Relaxed structures: Fm-3m Pt(100) on Pm-3m Ti3InN(100)

9 cells of Pt(100) on 4 of Ti3InN(100), with [01-1] along [010]; the film is strained by +0.1% and +0.1% in the plane and −0.1% along its normal. The learned potential PET-MAD placed the film on the substrate, for up to three pairs of terminations. DFT then relaxed up to 6 Å on each side of the interface, with the rest of the substrate held and the rest of the film rigid, and the same atoms of each slab alone.

The interface (In12N12Pt54Ti36), relaxed in r2SCAN+rVV10:
114
Lattice="8.3571 0 0 0 8.3571 0 0 0 35.84" pbc="T T F"
In 4.177 4.176 6.55
In 8.356 4.176 6.55
In 4.177 8.355 6.55
In 8.356 8.355 6.55
Ti 2.088 2.089 6.738
Ti 6.267 2.089 6.738
Ti 2.088 6.268 6.738
Ti 6.267 6.268 6.738
Ti 2.091 0.002 8.671
Ti 6.269 0.002 8.671
Ti 4.174 2.088 8.667
Ti 8.352 2.088 8.667
Ti 2.091 4.18 8.671
Ti 6.269 4.18 8.671
Ti 4.174 6.267 8.667
Ti 8.352 6.267 8.667
N 2.086 2.091 8.791
N 6.265 2.091 8.791
N 2.086 6.269 8.791
N 6.265 6.269 8.791
In 0.001 0.003 10.817
In 4.18 0.003 10.817
Ti 2.092 2.092 10.828
Ti 6.271 2.092 10.828
In 0.001 4.181 10.817
In 4.18 4.181 10.817
Ti 2.092 6.27 10.828
Ti 6.271 6.27 10.828
Ti 2.119 0.004 12.933
Ti 6.242 0.004 12.932
Ti 0.002 2.122 12.933
N 2.084 2.087 12.885
Ti 4.18 2.12 12.917
N 6.276 2.087 12.885
Ti 2.119 4.183 12.917
Ti 6.243 4.183 12.917
Ti 0.002 6.244 12.933
Ti 4.18 6.245 12.917
N 2.084 6.279 12.885
N 6.276 6.279 12.885
In 0.001 0.005 14.97
Ti 2.136 2.14 14.953
Ti 6.223 2.14 14.952
Ti 2.137 6.228 14.953
Ti 6.223 6.228 14.953
In 4.18 0.005 15.084
In 0.001 4.184 15.085
In 4.18 4.184 15.176
N 2.065 2.071 16.898
N 6.293 2.071 16.898
N 2.065 6.299 16.898
N 6.293 6.299 16.898
Ti 1.978 0.006 17.238
Ti 6.38 0.007 17.239
Ti 0.001 1.983 17.238
Ti 0 6.387 17.237
Ti 4.178 1.914 17.542
Ti 1.905 4.186 17.542
Ti 6.454 4.185 17.544
Ti 4.179 6.458 17.542
Pt 0 0.007 19.081
Pt 2.863 0.007 19.445
Pt 5.493 0.008 19.445
Pt 8.356 2.871 19.445
Pt 8.355 5.501 19.445
Pt 2.83 2.839 19.587
Pt 5.524 2.839 19.587
Pt 2.83 5.533 19.587
Pt 5.524 5.533 19.587
Pt 1.365 1.375 21.392
Pt 6.989 1.375 21.392
Pt 1.365 6.999 21.392
Pt 6.989 6.999 21.392
Pt 4.177 1.375 21.596
Pt 1.365 4.187 21.596
Pt 4.177 4.187 21.642
Pt 6.988 4.187 21.596
Pt 4.177 6.998 21.596
Pt 8.356 0.008 23.402
Pt 2.745 0.008 23.484
Pt 5.609 0.008 23.484
Pt 2.767 2.776 23.506
Pt 5.587 2.776 23.506
Pt 8.355 2.755 23.484
Pt 2.767 5.596 23.506
Pt 5.587 5.596 23.506
Pt 8.355 5.618 23.484
Pt 1.392 1.4 25.421
Pt 4.177 1.4 25.421
Pt 6.963 1.4 25.421
Pt 1.392 4.186 25.421
Pt 4.177 4.186 25.421
Pt 6.963 4.186 25.421
Pt 1.392 6.972 25.421
Pt 4.177 6.972 25.421
Pt 6.963 6.972 25.421
Pt 0 0.007 27.379
Pt 2.785 0.007 27.379
Pt 5.571 0.007 27.379
Pt 0 2.793 27.379
Pt 2.785 2.793 27.379
Pt 5.571 2.793 27.379
Pt 0 5.578 27.379
Pt 2.785 5.578 27.379
Pt 5.571 5.578 27.379
Pt 1.393 1.402 29.288
Pt 4.179 1.402 29.288
Pt 6.965 1.402 29.288
Pt 1.393 4.188 29.288
Pt 4.179 4.188 29.288
Pt 6.965 4.188 29.288
Pt 1.393 6.974 29.288
Pt 4.179 6.974 29.288
Pt 6.965 6.974 29.288

The strained slab of Fm-3m Pt(100) alone (Pt54), relaxed in r2SCAN+rVV10:
54
Lattice="8.3571 0 0 0 8.3571 0 0 0 23.04" pbc="T T F"
Pt 2.784 0.007 6.688
Pt 5.569 0.007 6.688
Pt 8.355 0.007 6.687
Pt 2.784 2.793 6.688
Pt 5.569 2.793 6.688
Pt 8.355 2.793 6.688
Pt 2.784 5.578 6.688
Pt 5.569 5.578 6.688
Pt 8.355 5.578 6.688
Pt 1.391 1.4 8.61
Pt 4.177 1.4 8.611
Pt 6.962 1.4 8.611
Pt 1.391 4.186 8.611
Pt 4.177 4.186 8.611
Pt 6.962 4.186 8.611
Pt 1.391 6.972 8.61
Pt 4.177 6.971 8.611
Pt 6.962 6.971 8.611
Pt 2.783 0.007 10.556
Pt 5.569 0.007 10.556
Pt 8.355 0.007 10.556
Pt 2.783 2.792 10.556
Pt 5.569 2.792 10.556
Pt 8.355 2.792 10.556
Pt 2.783 5.578 10.556
Pt 5.569 5.578 10.556
Pt 8.355 5.578 10.556
Pt 1.39 1.399 12.496
Pt 4.176 1.399 12.496
Pt 6.962 1.399 12.496
Pt 1.39 4.184 12.496
Pt 4.176 4.184 12.496
Pt 6.962 4.184 12.496
Pt 1.39 6.97 12.496
Pt 4.176 6.97 12.496
Pt 6.962 6.97 12.496
Pt 2.784 0.005 14.454
Pt 5.57 0.005 14.454
Pt 8.355 0.005 14.454
Pt 2.784 2.791 14.454
Pt 5.57 2.791 14.454
Pt 8.355 2.791 14.454
Pt 2.784 5.577 14.454
Pt 5.57 5.577 14.454
Pt 8.355 5.577 14.454
Pt 1.392 1.401 16.363
Pt 4.178 1.401 16.363
Pt 6.964 1.401 16.363
Pt 1.392 4.186 16.363
Pt 4.178 4.186 16.363
Pt 6.964 4.186 16.363
Pt 1.392 6.972 16.363
Pt 4.178 6.972 16.363
Pt 6.964 6.972 16.363

The interface (In12N12Pt54Ti36), relaxed in r2SCAN+rVV10:
114
Lattice="8.3571 0 0 0 8.3571 0 0 0 35.84" pbc="T T F"
N 2.089 2.086 6.64
N 6.268 2.086 6.64
N 2.089 6.265 6.64
N 6.268 6.265 6.64
Ti 4.175 2.089 6.894
Ti 8.354 2.089 6.894
Ti 2.086 4.175 6.895
Ti 6.264 4.175 6.895
Ti 4.175 6.267 6.894
Ti 8.354 6.267 6.894
Ti 2.086 8.354 6.895
Ti 6.264 8.354 6.895
In 4.176 0.002 8.883
In 8.354 0.002 8.883
Ti 2.086 2.091 8.869
Ti 6.265 2.091 8.869
In 4.176 4.18 8.883
In 8.354 4.18 8.883
Ti 2.086 6.269 8.869
Ti 6.265 6.269 8.869
Ti 2.089 0.003 10.95
Ti 6.267 0.003 10.95
Ti 4.171 2.086 10.949
Ti 8.35 2.086 10.949
Ti 2.089 4.182 10.95
Ti 6.267 4.182 10.95
Ti 4.171 6.265 10.949
Ti 8.35 6.265 10.949
N 2.084 2.092 10.975
N 6.262 2.092 10.975
N 2.084 6.27 10.975
N 6.262 6.27 10.975
Ti 2.13 2.13 13.04
Ti 6.222 2.13 13.043
In 8.353 4.179 13.044
Ti 2.129 6.222 13.044
Ti 6.223 6.223 13.047
In 4.177 8.354 13.044
In 8.353 8.354 13.048
In 4.176 4.178 13.056
Ti 8.353 2.126 15.076
Ti 8.352 6.227 15.088
Ti 2.126 8.353 15.077
Ti 6.226 8.352 15.086
N 2.089 2.09 15.157
Ti 4.176 2.126 15.213
N 6.261 2.089 15.164
Ti 2.127 4.177 15.213
Ti 6.222 4.177 15.218
Ti 4.176 6.223 15.219
N 2.088 6.262 15.167
N 6.261 6.262 15.174
In 0.005 0.008 16.999
In 8.353 4.168 17.147
In 4.169 8.353 17.147
Ti 2.011 2.01 17.312
Ti 6.34 2.001 17.326
Ti 1.999 6.342 17.33
Ti 6.353 6.352 17.347
In 4.171 4.171 17.426
Pt 8.328 2.662 19.338
Pt 2.671 8.321 19.343
Pt 8.327 5.601 19.373
Pt 5.61 8.32 19.37
Pt 2.77 2.763 19.516
Pt 5.532 2.76 19.517
Pt 2.766 5.526 19.517
Pt 5.535 5.528 19.519
Pt 8.314 8.303 19.584
Pt 4.143 1.324 21.443
Pt 1.331 4.134 21.443
Pt 6.965 4.134 21.444
Pt 4.142 6.958 21.444
Pt 1.373 1.366 21.459
Pt 6.919 1.368 21.467
Pt 1.376 6.911 21.47
Pt 6.916 6.908 21.478
Pt 4.148 4.141 21.556
Pt 2.746 2.738 23.441
Pt 5.545 2.738 23.442
Pt 8.325 2.745 23.423
Pt 2.746 5.537 23.442
Pt 5.545 5.537 23.443
Pt 8.325 5.528 23.424
Pt 2.753 8.318 23.423
Pt 5.536 8.318 23.424
Pt 8.324 8.317 23.41
Pt 1.36 1.352 25.36
Pt 4.146 1.352 25.36
Pt 6.932 1.352 25.36
Pt 1.36 4.138 25.36
Pt 4.146 4.138 25.36
Pt 6.932 4.138 25.36
Pt 1.36 6.923 25.36
Pt 4.146 6.923 25.36
Pt 6.932 6.923 25.36
Pt 2.754 2.744 27.318
Pt 5.54 2.744 27.318
Pt 8.325 2.744 27.318
Pt 2.754 5.53 27.318
Pt 5.54 5.53 27.318
Pt 8.325 5.53 27.318
Pt 2.754 8.316 27.318
Pt 5.54 8.316 27.318
Pt 8.325 8.316 27.318
Pt 1.362 1.354 29.227
Pt 4.148 1.354 29.227
Pt 6.934 1.354 29.227
Pt 1.362 4.139 29.227
Pt 4.148 4.139 29.227
Pt 6.934 4.139 29.227
Pt 1.362 6.925 29.227
Pt 4.148 6.925 29.227
Pt 6.934 6.925 29.227
